Relaxed structures: P3221 SiO2(10-10) on Fm-3m CaF2(110)

3 cells of SiO2(10-10) on 4 of CaF2(110), with [0001] along [001]; the film is strained by +5.0% and +0.8% in the plane and −1.1% along its normal. The learned potential PET-MAD placed the film on the substrate, for up to three pairs of terminations. DFT then relaxed up to 6 Å on each side of the interface, with the rest of the substrate held and the rest of the film rigid, and the same atoms of each slab alone.

The interface (40 Ca, 80 F, 90 O and 45 Si atoms), relaxed in r2SCAN+rVV10:
255
Lattice="0 5.4269 0 -15.3495 0 0 0 0 53.76" pbc="T T F"
F -15.347 1.426 6.963
F -11.509 1.426 6.963
F -7.672 1.426 6.963
F -3.835 1.426 6.963
F -15.346 4 6.971
F -11.509 4 6.971
F -7.671 4 6.971
F -3.834 4 6.971
Ca -13.428 2.713 7.151
Ca -9.591 2.713 7.151
Ca -5.753 2.713 7.151
Ca -1.916 2.713 7.151
Ca -11.511 0 8.822
Ca -7.673 0 8.822
Ca -3.836 0 8.822
Ca 0.001 0 8.822
F -13.429 1.349 8.925
F -9.591 1.349 8.925
F -5.754 1.349 8.925
F -1.917 1.349 8.925
F -13.428 4.078 8.927
F -9.591 4.078 8.927
F -5.754 4.078 8.927
F -1.916 4.078 8.927
F -11.511 1.355 10.809
F -7.673 1.355 10.809
F -3.836 1.355 10.809
F 0.001 1.355 10.809
Ca -13.43 2.713 10.845
Ca -9.593 2.713 10.845
Ca -5.755 2.713 10.845
Ca -1.918 2.713 10.845
F -11.511 4.071 10.81
F -7.674 4.071 10.81
F -3.836 4.071 10.81
F 0.001 4.071 10.81
Ca -11.512 0 12.739
Ca -7.675 0 12.739
Ca -3.837 0 12.739
Ca 0 0 12.739
F -13.431 1.357 12.739
F -9.593 1.357 12.739
F -5.756 1.357 12.739
F -1.919 1.357 12.739
F -13.431 4.07 12.739
F -9.593 4.07 12.739
F -5.756 4.07 12.739
F -1.919 4.07 12.739
F -11.512 1.357 14.657
F -7.675 1.357 14.657
F -3.837 1.357 14.657
F 0 1.357 14.657
Ca -13.431 2.713 14.657
Ca -9.593 2.713 14.657
Ca -5.756 2.713 14.657
Ca -1.919 2.713 14.657
F -11.512 4.07 14.657
F -7.675 4.07 14.657
F -3.837 4.07 14.657
F 0 4.07 14.657
Ca -11.512 0 16.576
Ca -7.675 0 16.576
Ca -3.837 0 16.576
Ca 0 0 16.576
F -13.431 1.357 16.576
F -9.593 1.357 16.576
F -5.756 1.357 16.576
F -1.919 1.357 16.576
F -13.431 4.07 16.576
F -9.593 4.07 16.576
F -5.756 4.07 16.576
F -1.919 4.07 16.576
F -11.512 1.357 18.495
F -7.675 1.357 18.495
F -3.837 1.357 18.495
F 0 1.357 18.495
Ca -13.431 2.713 18.495
Ca -9.593 2.713 18.495
Ca -5.756 2.713 18.495
Ca -1.919 2.713 18.495
F -11.512 4.07 18.495
F -7.675 4.07 18.495
F -3.837 4.07 18.495
F 0 4.07 18.495
Ca -11.497 0.004 20.405
Ca -0.002 0.049 20.405
F -9.564 1.304 20.39
F -5.797 1.262 20.372
F -1.877 1.423 20.447
F -9.6 4.03 20.375
F -5.739 4.016 20.363
F -13.435 4.132 20.383
F -1.907 4.131 20.38
Ca -3.839 5.422 20.415
F -13.461 1.418 20.463
Ca -7.679 5.261 20.522
Ca -5.625 2.533 22.221
F -7.639 3.53 22.174
F -11.443 3.981 22.174
F -3.899 3.99 22.184
Ca -9.654 2.578 22.278
Ca -13.431 2.858 22.317
Ca -1.932 2.865 22.311
F -15.342 4.123 22.254
F -11.685 1.349 22.512
F -3.636 1.297 22.478
F -0.012 1.494 22.625
F -9.052 0.503 22.957
F -6.183 0.48 23.044
F -2.053 4.44 23.945
F -13.287 4.412 23.975
Ca -11.105 5.206 24.117
F -5.689 3.382 24.173
F -9.517 3.588 24.224
Ca -4.251 5.165 24.225
Ca -15.303 5.334 24.285
Ca -7.563 4.785 24.475
F -8.576 1.393 25.51
F -13.916 1.639 25.454
F -3.473 1.563 25.475
O -5.736 5.218 25.992
O -10.775 5.212 26.212
O -0.436 5.179 26.312
O -7.293 3.25 26.615
O -12.335 3.12 26.709
O -2.068 3.147 26.799
Si -8.48 2.187 26.917
Si -13.598 2.18 26.971
Si -3.341 2.21 26.966
Si -5.934 4.086 27.087
O -4.689 3.031 27.233
Si -11.05 4.023 27.2
O -9.814 2.948 27.316
Si -0.773 4.023 27.311
O -14.896 2.952 27.493
O -13.256 0.921 27.902
O -8.122 1.03 27.958
O -3.106 0.974 27.963
O -6.263 4.662 28.578
O -11.414 4.575 28.699
O -1.214 4.615 28.766
Si -12.368 0.376 29.148
Si -7.222 0.41 29.148
Si -2.175 0.416 29.184
O -11.495 1.615 29.719
O -6.337 1.628 29.724
O -1.288 1.651 29.724
O -13.386 5.245 30.277
O -8.224 5.226 30.26
O -3.186 5.272 30.305
O -14.639 2.986 30.874
O -9.527 2.994 30.87
O -4.403 2.99 30.869
Si -10.977 2.295 31.092
Si -5.849 2.302 31.106
Si -0.74 2.301 31.099
Si -13.528 4.062 31.375
Si -8.411 4.062 31.375
Si -3.295 4.062 31.375
O -12.076 3.378 31.607
O -6.959 3.378 31.607
O -1.843 3.378 31.607
O -10.836 1.099 32.18
O -5.72 1.099 32.18
O -0.603 1.099 32.18
O -14.052 4.714 32.756
O -8.935 4.714 32.756
O -3.819 4.714 32.756
Si -15.004 0.468 33.324
Si -9.887 0.468 33.324
Si -4.771 0.468 33.324
O -14.059 1.654 33.892
O -8.942 1.654 33.892
O -3.826 1.654 33.892
O -10.834 5.26 34.467
O -5.718 5.26 34.467
O -0.601 5.26 34.467
O -12.077 2.984 35.044
O -6.96 2.984 35.044
O -1.844 2.984 35.044
Si -13.529 2.3 35.274
Si -8.413 2.3 35.274
Si -3.296 2.3 35.274
Si -10.969 4.062 35.548
Si -5.853 4.062 35.548
Si -0.736 4.062 35.548
O -14.634 3.378 35.781
O -9.518 3.378 35.781
O -4.401 3.378 35.781
O -13.394 1.099 36.353
O -8.278 1.099 36.353
O -3.161 1.099 36.353
O -11.494 4.714 36.93
O -6.377 4.714 36.93
O -1.261 4.714 36.93
Si -12.445 0.468 37.497
Si -7.329 0.468 37.497
Si -2.212 0.468 37.497
O -11.501 1.654 38.065
O -6.384 1.654 38.065
O -1.268 1.654 38.065
O -13.393 5.26 38.64
O -8.276 5.26 38.64
O -3.16 5.26 38.64
O -14.635 2.984 39.217
O -9.518 2.984 39.217
O -4.402 2.984 39.217
Si -10.971 2.3 39.448
Si -5.854 2.3 39.448
Si -0.738 2.3 39.448
Si -13.528 4.062 39.722
Si -8.411 4.062 39.722
Si -3.295 4.062 39.722
O -12.076 3.378 39.954
O -6.959 3.378 39.954
O -1.843 3.378 39.954
O -10.836 1.099 40.527
O -5.72 1.099 40.527
O -0.603 1.099 40.527
O -14.049 4.724 41.104
O -8.932 4.724 41.104
O -3.815 4.724 41.104
Si -14.987 0.487 41.666
Si -9.87 0.487 41.666
Si -4.754 0.487 41.666
O -14.049 1.681 42.232
O -8.932 1.681 42.232
O -3.815 1.681 42.232
O -10.806 5.316 42.837
O -5.689 5.316 42.837
O -0.573 5.316 42.837
O -12.235 3.182 43.426
O -7.119 3.182 43.426
O -2.002 3.182 43.426
Si -13.611 2.362 43.63
Si -8.494 2.362 43.63
Si -3.377 2.362 43.63
Si -11.042 4.148 43.933
Si -5.925 4.148 43.933
Si -0.809 4.148 43.933
O -14.801 3.31 44.159
O -9.685 3.31 44.159
O -4.569 3.31 44.159
O -13.33 1.153 44.688
O -8.214 1.153 44.688
O -3.097 1.153 44.688
O -11.458 4.886 45.316
O -6.341 4.886 45.316
O -1.225 4.886 45.316
Si -12.1 0.876 45.703
Si -6.984 0.876 45.703
Si -1.867 0.876 45.703
O -11.604 1.848 46.745
O -6.487 1.848 46.745
O -1.371 1.848 46.745

The strained slab of P3221 SiO2(10-10) alone (90 O and 45 Si atoms), relaxed in r2SCAN+rVV10:
135
Lattice="0 5.4269 0 -15.3495 0 0 0 0 34.56" pbc="T T F"
O -10.728 5.405 7.039
O -5.612 5.405 7.039
O -0.496 5.405 7.039
O -12.446 3.208 7.425
O -7.329 3.208 7.425
O -2.213 3.207 7.425
Si -11.129 4.192 7.877
Si -6.013 4.191 7.877
Si -0.896 4.192 7.877
Si -13.631 2.428 8.076
Si -8.515 2.428 8.076
Si -3.399 2.428 8.076
O -15.068 3.011 8.146
O -9.952 3.011 8.146
O -4.835 3.011 8.146
O -13.361 1.128 8.918
O -8.245 1.127 8.918
O -3.128 1.127 8.918
O -11.618 4.553 9.435
O -6.502 4.553 9.436
O -1.385 4.552 9.435
Si -12.399 0.392 10.03
Si -7.283 0.392 10.03
Si -2.166 0.392 10.03
O -11.445 1.565 10.6
O -6.328 1.565 10.6
O -1.212 1.565 10.6
O -13.386 5.244 11.178
O -8.27 5.244 11.178
O -3.153 5.244 11.178
O -14.621 2.965 11.731
O -9.504 2.965 11.731
O -4.388 2.965 11.731
Si -10.951 2.264 11.97
Si -5.834 2.264 11.97
Si -0.718 2.264 11.97
Si -13.507 4.033 12.25
Si -8.39 4.033 12.25
Si -3.274 4.033 12.25
O -12.055 3.349 12.482
O -6.939 3.349 12.482
O -1.822 3.349 12.482
O -10.815 1.069 13.055
O -5.699 1.069 13.055
O -0.582 1.069 13.055
O -14.031 4.685 13.631
O -8.915 4.685 13.631
O -3.798 4.685 13.631
Si -14.983 0.438 14.199
Si -9.867 0.438 14.199
Si -4.75 0.438 14.199
O -14.038 1.624 14.767
O -8.922 1.624 14.767
O -3.805 1.624 14.767
O -10.814 5.231 15.342
O -5.697 5.231 15.342
O -0.581 5.231 15.342
O -12.056 2.954 15.919
O -6.939 2.954 15.919
O -1.823 2.954 15.919
Si -13.508 2.27 16.149
Si -8.392 2.27 16.149
Si -3.276 2.27 16.149
Si -10.949 4.033 16.424
Si -5.832 4.033 16.424
Si -0.716 4.033 16.424
O -14.613 3.349 16.656
O -9.497 3.349 16.656
O -4.38 3.349 16.656
O -13.374 1.069 17.228
O -8.257 1.069 17.228
O -3.141 1.069 17.228
O -11.473 4.685 17.805
O -6.357 4.685 17.805
O -1.24 4.685 17.805
Si -12.425 0.438 18.372
Si -7.308 0.438 18.372
Si -2.192 0.438 18.372
O -11.48 1.624 18.94
O -6.364 1.624 18.94
O -1.247 1.624 18.94
O -13.372 5.231 19.515
O -8.255 5.231 19.515
O -3.139 5.231 19.515
O -14.614 2.954 20.093
O -9.498 2.954 20.093
O -4.381 2.954 20.093
Si -10.95 2.27 20.323
Si -5.834 2.27 20.323
Si -0.717 2.27 20.323
Si -13.507 4.033 20.597
Si -8.39 4.033 20.597
Si -3.274 4.033 20.597
O -12.055 3.349 20.829
O -6.939 3.349 20.829
O -1.822 3.349 20.829
O -10.815 1.069 21.402
O -5.699 1.069 21.402
O -0.582 1.069 21.402
O -14.028 4.694 21.979
O -8.911 4.694 21.979
O -3.795 4.694 21.979
Si -14.966 0.458 22.541
Si -9.85 0.458 22.541
Si -4.733 0.458 22.541
O -14.028 1.652 23.107
O -8.911 1.652 23.107
O -3.795 1.652 23.107
O -10.785 5.286 23.712
O -5.669 5.286 23.712
O -0.552 5.286 23.712
O -12.214 3.153 24.301
O -7.098 3.153 24.301
O -1.981 3.153 24.301
Si -13.59 2.333 24.505
Si -8.473 2.333 24.505
Si -3.357 2.333 24.505
Si -11.021 4.118 24.808
Si -5.905 4.118 24.808
Si -0.788 4.118 24.808
O -14.781 3.281 25.034
O -9.664 3.281 25.034
O -4.548 3.281 25.034
O -13.31 1.123 25.563
O -8.193 1.123 25.563
O -3.077 1.123 25.563
O -11.437 4.857 26.191
O -6.321 4.857 26.191
O -1.204 4.857 26.191
Si -12.08 0.847 26.579
Si -6.963 0.847 26.579
Si -1.847 0.847 26.579
O -11.583 1.819 27.62
O -6.467 1.819 27.62
O -1.35 1.819 27.62

The interface (40 Ca, 80 F, 90 O and 45 Si atoms), relaxed in r2SCAN+rVV10:
255
Lattice="0 5.4269 0 -15.3495 0 0 0 0 53.76" pbc="T T F"
F -15.347 1.426 7.397
F -11.509 1.426 7.397
F -7.672 1.426 7.397
F -3.835 1.426 7.397
F -15.346 4 7.405
F -11.509 4 7.405
F -7.671 4 7.405
F -3.834 4 7.405
Ca -13.428 2.713 7.585
Ca -9.591 2.713 7.585
Ca -5.753 2.713 7.585
Ca -1.916 2.713 7.585
Ca -11.511 0 9.256
Ca -7.673 0 9.256
Ca -3.836 0 9.256
Ca 0.001 0 9.256
F -13.429 1.349 9.36
F -9.591 1.349 9.36
F -5.754 1.349 9.36
F -1.917 1.349 9.36
F -13.428 4.078 9.361
F -9.591 4.078 9.361
F -5.754 4.078 9.361
F -1.916 4.078 9.361
F -11.511 1.355 11.243
F -7.673 1.355 11.243
F -3.836 1.355 11.243
F 0.001 1.355 11.243
F -11.511 4.071 11.244
F -7.674 4.071 11.244
F -3.836 4.071 11.244
F 0.001 4.071 11.244
Ca -13.43 2.713 11.279
Ca -9.593 2.713 11.279
Ca -5.755 2.713 11.279
Ca -1.918 2.713 11.279
Ca -11.512 0 13.173
Ca -7.675 0 13.173
Ca -3.837 0 13.173
Ca 0 0 13.173
F -13.431 1.357 13.173
F -9.593 1.357 13.173
F -5.756 1.357 13.173
F -1.919 1.357 13.173
F -13.431 4.07 13.173
F -9.593 4.07 13.173
F -5.756 4.07 13.173
F -1.919 4.07 13.173
F -11.512 1.357 15.092
F -7.675 1.357 15.092
F -3.837 1.357 15.092
F 0 1.357 15.092
Ca -13.431 2.713 15.092
Ca -9.593 2.713 15.092
Ca -5.756 2.713 15.092
Ca -1.919 2.713 15.092
F -11.512 4.07 15.092
F -7.675 4.07 15.092
F -3.837 4.07 15.092
F 0 4.07 15.092
Ca -11.512 0 17.01
Ca -7.675 0 17.01
Ca -3.837 0 17.01
Ca 0 0 17.01
F -13.431 1.357 17.01
F -9.593 1.357 17.01
F -5.756 1.357 17.01
F -1.919 1.357 17.01
F -13.431 4.07 17.01
F -9.593 4.07 17.01
F -5.756 4.07 17.01
F -1.919 4.07 17.01
F -11.512 1.357 18.929
F -7.675 1.357 18.929
F -3.837 1.357 18.929
F 0 1.357 18.929
Ca -13.431 2.713 18.929
Ca -9.593 2.713 18.929
Ca -5.756 2.713 18.929
Ca -1.919 2.713 18.929
F -11.512 4.07 18.929
F -7.675 4.07 18.929
F -3.837 4.07 18.929
F 0 4.07 18.929
F -1.922 1.319 20.744
Ca -15.346 0.001 20.826
F -5.712 1.307 20.833
F -5.757 4.043 20.821
F -1.914 4.043 20.789
F -13.422 4.107 20.833
F -9.626 4.103 20.846
Ca -7.681 5.413 20.836
Ca -11.52 0.016 20.878
F -13.395 1.411 20.917
F -9.662 1.405 20.903
Ca -3.82 5.313 20.944
Ca -1.819 2.598 22.606
F -3.847 3.538 22.627
F -7.662 3.932 22.591
F -0.05 4.026 22.604
Ca -5.871 2.57 22.722
F -11.548 4.008 22.741
F -7.827 1.28 22.82
Ca -13.484 2.82 22.816
Ca -9.602 2.776 22.825
F -15.253 1.334 22.863
F -2.52 0.48 23.13
F -11.544 1.373 23.135
F -5.279 0.549 23.486
F -13.644 4.58 24.399
F -9.5 4.568 24.372
F -1.758 3.621 24.539
Ca -7.349 5.202 24.515
F -5.823 3.681 24.637
Ca -0.42 5.356 24.587
Ca -3.764 4.743 24.672
Ca -11.552 5.173 24.778
F -14.047 2.083 25.303
F -9.002 2.16 25.291
F -3.898 2.392 25.381
O -2.123 0.661 25.959
O -7.041 0.863 26.357
O -12.067 0.892 26.492
Si -2.966 1.838 26.583
Si -13.213 1.911 26.72
Si -8.136 1.92 26.68
O -2.257 3.196 27.114
O -12.663 3.409 27.074
O -7.602 3.405 27.084
O -4.07 1.345 27.664
O -14.408 1.438 27.718
O -9.288 1.452 27.725
O -10.597 4.627 28.29
O -5.505 4.622 28.264
O -0.393 4.667 28.283
Si -1.807 3.894 28.501
Si -12.06 3.972 28.492
Si -6.975 3.97 28.476
Si -4.37 0.225 28.79
Si -14.6 0.262 28.83
Si -9.488 0.272 28.812
O -2.967 4.875 29.056
O -13.177 4.974 29.1
O -8.06 4.992 29.11
O -11.911 2.706 29.499
O -6.79 2.711 29.494
O -1.624 2.67 29.532
O -4.892 0.946 30.139
O -15.099 0.916 30.216
O -10.029 0.934 30.182
Si -10.985 2.13 30.698
Si -5.867 2.125 30.686
Si -0.714 2.109 30.728
O -15.154 3.33 31.264
O -10.066 3.337 31.264
O -4.943 3.327 31.265
O -11.95 1.52 31.839
O -6.834 1.52 31.839
O -1.717 1.52 31.839
O -13.192 4.671 32.416
O -8.076 4.671 32.416
O -2.959 4.671 32.416
Si -14.645 3.986 32.647
Si -9.528 3.986 32.647
Si -4.412 3.986 32.647
Si -12.085 0.322 32.921
Si -6.969 0.322 32.921
Si -1.852 0.322 32.921
O -10.633 5.065 33.153
O -5.517 5.065 33.153
O -0.4 5.065 33.153
O -14.51 2.786 33.725
O -9.393 2.786 33.725
O -4.277 2.786 33.725
O -12.61 0.974 34.302
O -7.493 0.974 34.302
O -2.377 0.974 34.302
Si -13.561 2.155 34.869
Si -8.445 2.155 34.869
Si -3.328 2.155 34.869
O -12.617 3.341 35.438
O -7.5 3.341 35.438
O -2.384 3.341 35.438
O -14.508 1.52 36.012
O -9.392 1.52 36.012
O -4.275 1.52 36.012
O -10.634 4.671 36.59
O -5.518 4.671 36.59
O -0.401 4.671 36.59
Si -12.087 3.986 36.82
Si -6.97 3.986 36.82
Si -1.854 3.986 36.82
Si -14.643 0.322 37.094
Si -9.527 0.322 37.094
Si -4.41 0.322 37.094
O -13.192 5.065 37.327
O -8.075 5.065 37.327
O -2.959 5.065 37.327
O -11.952 2.786 37.899
O -6.835 2.786 37.899
O -1.719 2.786 37.899
O -15.168 0.974 38.476
O -10.051 0.974 38.476
O -4.935 0.974 38.476
Si -11.003 2.155 39.043
Si -5.886 2.155 39.043
Si -0.77 2.155 39.043
O -15.175 3.341 39.611
O -10.058 3.341 39.611
O -4.942 3.341 39.611
O -11.95 1.52 40.186
O -6.834 1.52 40.186
O -1.717 1.52 40.186
O -13.192 4.671 40.763
O -8.076 4.671 40.763
O -2.959 4.671 40.763
Si -14.645 3.986 40.994
Si -9.528 3.986 40.994
Si -4.412 3.986 40.994
Si -12.084 0.327 41.269
Si -6.968 0.327 41.269
Si -1.851 0.327 41.269
O -10.64 5.053 41.519
O -5.524 5.053 41.519
O -0.407 5.053 41.519
O -14.522 2.777 42.067
O -9.406 2.777 42.067
O -4.289 2.777 42.067
O -12.579 1.026 42.639
O -7.463 1.026 42.639
O -2.346 1.026 42.639
Si -13.549 2.182 43.214
Si -8.432 2.182 43.214
Si -3.316 2.182 43.214
O -12.771 3.425 43.858
O -7.655 3.425 43.858
O -2.538 3.425 43.858
O -14.525 1.43 44.304
O -9.409 1.43 44.304
O -4.292 1.43 44.304
O -11.11 4.992 45.11
O -5.993 4.992 45.11
O -0.877 4.992 45.11
Si -14.778 0.129 45.153
Si -9.662 0.129 45.153
Si -4.545 0.129 45.153
Si -12.284 3.811 45.41
Si -7.167 3.811 45.41
Si -2.051 3.811 45.41
O -13.595 4.812 45.854
O -8.479 4.812 45.854
O -3.362 4.812 45.854
O -11.879 2.637 46.297
O -6.763 2.637 46.297
O -1.646 2.637 46.297

The strained slab of P3221 SiO2(10-10) alone (90 O and 45 Si atoms), relaxed in r2SCAN+rVV10:
135
Lattice="0 5.4269 0 -15.3495 0 0 0 0 33.6" pbc="T T F"
O -1.991 0.675 6.921
O -12.116 0.597 7.115
Si -2.674 1.74 7.749
Si -12.867 1.725 7.785
O -6.799 0.745 7.9
O -12.436 3.265 7.889
O -2.251 3.281 7.909
O -7.161 3.423 7.889
O -14.216 1.471 8.646
O -3.929 1.444 8.72
Si -7.404 2.038 8.692
Si -6.785 4.766 8.721
O -8.981 1.663 8.91
O -0.237 4.628 9.089
O -10.495 4.754 9.107
Si -1.662 3.91 9.285
Si -11.898 3.968 9.253
O -5.281 4.622 9.3
Si -14.473 0.217 9.665
Si -9.37 0.299 9.738
Si -4.144 0.232 9.797
O -13.054 4.904 9.909
O -7.954 4.919 9.873
O -2.726 4.91 9.985
O -6.642 2.246 10.132
O -1.497 2.591 10.234
O -11.711 2.654 10.232
O -15.021 0.847 11.056
O -9.941 0.827 11.155
O -4.639 0.9 11.183
Si -5.779 2.025 11.488
Si -10.905 2.08 11.515
Si -0.659 2.052 11.507
O -15.136 3.3 12.049
O -10.016 3.315 12.048
O -4.989 3.335 12.041
O -11.932 1.503 12.62
O -6.815 1.503 12.62
O -1.699 1.503 12.62
O -13.174 4.654 13.198
O -8.058 4.654 13.198
O -2.941 4.654 13.198
Si -14.627 3.97 13.428
Si -9.51 3.97 13.428
Si -4.394 3.97 13.428
Si -12.067 0.305 13.702
Si -6.95 0.305 13.702
Si -1.834 0.305 13.702
O -10.615 5.048 13.935
O -5.499 5.048 13.935
O -0.382 5.048 13.935
O -14.492 2.769 14.507
O -9.375 2.769 14.507
O -4.259 2.769 14.507
O -12.591 0.957 15.083
O -7.475 0.957 15.083
O -2.358 0.957 15.083
Si -13.543 2.138 15.651
Si -8.427 2.138 15.651
Si -3.31 2.138 15.651
O -12.598 3.324 16.219
O -7.482 3.324 16.219
O -2.365 3.324 16.219
O -14.49 1.503 16.794
O -9.374 1.503 16.794
O -4.257 1.503 16.794
O -10.616 4.654 17.371
O -5.499 4.654 17.371
O -0.383 4.654 17.371
Si -12.068 3.97 17.602
Si -6.952 3.97 17.602
Si -1.835 3.97 17.602
Si -14.625 0.305 17.876
Si -9.509 0.305 17.876
Si -4.392 0.305 17.876
O -13.173 5.048 18.108
O -8.057 5.048 18.108
O -2.94 5.048 18.108
O -11.934 2.769 18.68
O -6.817 2.769 18.68
O -1.7 2.769 18.68
O -15.149 0.957 19.257
O -10.033 0.957 19.257
O -4.917 0.957 19.257
Si -10.985 2.138 19.824
Si -5.868 2.138 19.824
Si -0.752 2.138 19.824
O -15.156 3.324 20.392
O -10.04 3.324 20.392
O -4.923 3.324 20.392
O -11.932 1.503 20.968
O -6.815 1.503 20.968
O -1.699 1.503 20.968
O -13.174 4.654 21.545
O -8.058 4.654 21.545
O -2.941 4.654 21.545
Si -14.627 3.97 21.775
Si -9.51 3.97 21.775
Si -4.394 3.97 21.775
Si -12.066 0.31 22.05
Si -6.95 0.31 22.05
Si -1.833 0.31 22.05
O -10.622 5.036 22.3
O -5.505 5.036 22.3
O -0.389 5.036 22.3
O -14.504 2.76 22.849
O -9.388 2.76 22.849
O -4.271 2.76 22.849
O -12.561 1.009 23.421
O -7.444 1.009 23.421
O -2.328 1.009 23.421
Si -13.53 2.165 23.996
Si -8.414 2.165 23.996
Si -3.297 2.165 23.996
O -12.753 3.408 24.64
O -7.637 3.408 24.64
O -2.52 3.408 24.64
O -14.507 1.413 25.085
O -9.39 1.413 25.085
O -4.274 1.413 25.085
Si -14.76 0.112 25.934
Si -9.644 0.112 25.934
Si -4.527 0.112 25.934
O -11.091 4.975 25.892
O -5.975 4.975 25.892
O -0.858 4.975 25.892
Si -12.265 3.794 26.191
Si -7.149 3.794 26.191
Si -2.032 3.794 26.191
O -13.577 4.795 26.635
O -8.46 4.795 26.635
O -3.344 4.795 26.635
O -11.861 2.62 27.078
O -6.745 2.62 27.078
O -1.628 2.62 27.078
